Relaxed crystal structures

GaAl3O6 (P21/m), relaxed in r2SCAN:
{"group": "P2_1/m", "cell": {"a": 11.954, "b": 2.947, "c": 5.662, "beta": 103.74}, "sites": [["Ga", "2e", 0.905, 0.25, 0.3111], ["Al", "2e", 0.1659, 0.25, 0.2121], ["Al", "2e", 0.3455, 0.25, 0.8012], ["Al", "2e", 0.5903, 0.25, 0.68], ["O", "2e", 0.0925, 0.25, 0.9048], ["O", "2e", 0.0799, 0.25, 0.4314], ["O", "2e", 0.7512, 0.25, 0.738], ["O", "2e", 0.4126, 0.25, 0.1136], ["O", "2e", 0.425, 0.25, 0.568], ["O", "2e", 0.7368, 0.25, 0.2498]]}

GaAl5O9 (C2/m), relaxed in r2SCAN:
{"group": "C2/m", "cell": {"a": 35.719, "b": 2.935, "c": 5.648, "beta": 103.83}, "sites": [["Ga", "4i", 0.7819, 0, 0.6896], ["Al", "4i", 0.0298, 0, 0.795], ["Al", "4i", 0.1123, 0, 0.6768], ["Al", "4i", 0.366, 0, 0.8038], ["Al", "4i", 0.4482, 0, 0.6853], ["Al", "4i", 0.6941, 0, 0.786], ["O", "4i", 0.0527, 0, 0.1074], ["O", "4i", 0.0568, 0, 0.5637], ["O", "4i", 0.1617, 0, 0.248], ["O", "4i", 0.3886, 0, 0.1165], ["O", "4i", 0.3929, 0, 0.5718], ["O", "4i", 0.4981, 0, 0.2565], ["O", "4i", 0.7189, 0, 0.0936], ["O", "4i", 0.7232, 0, 0.5681], ["O", "4i", 0.8338, 0, 0.2645]]}

GaAl5O9 (P-3), relaxed in r2SCAN:
{"group": "P-3", "cell": {"a": 4.795, "c": 13.085}, "sites": [["Ga", "2d", "1/3", "2/3", 0.0244], ["Al", "2d", "1/3", "2/3", 0.8131], ["Al", "2d", "1/3", "2/3", 0.5189], ["Al", "2d", "1/3", "2/3", 0.3163], ["Al", "2c", 0, 0, 0.1528], ["Al", "2c", 0, 0, 0.3541], ["O", "6g", 0.3065, -0.0002, 0.2525], ["O", "6g", 0.9725, 0.3332, 0.5824], ["O", "6g", 0.6435, 0.6775, 0.9122]]}

GaAlO3 (C2/m), relaxed in r2SCAN:
{"group": "C2/m", "cell": {"a": 36.049, "b": 2.966, "c": 5.724, "beta": 104.01}, "sites": [["Ga", "4i", 0.7805, 0, 0.6923], ["Ga", "4i", 0.0305, 0, 0.7964], ["Ga", "4i", 0.3655, 0, 0.8048], ["Al", "4i", 0.1133, 0, 0.6761], ["Al", "4i", 0.447, 0, 0.682], ["Al", "4i", 0.6948, 0, 0.7859], ["O", "4i", 0.055, 0, 0.1164], ["O", "4i", 0.058, 0, 0.5588], ["O", "4i", 0.1645, 0, 0.2537], ["O", "4i", 0.3888, 0, 0.1252], ["O", "4i", 0.3923, 0, 0.5637], ["O", "4i", 0.5002, 0, 0.2581], ["O", "4i", 0.7193, 0, 0.0923], ["O", "4i", 0.7236, 0, 0.5694], ["O", "4i", 0.833, 0, 0.2624]]}
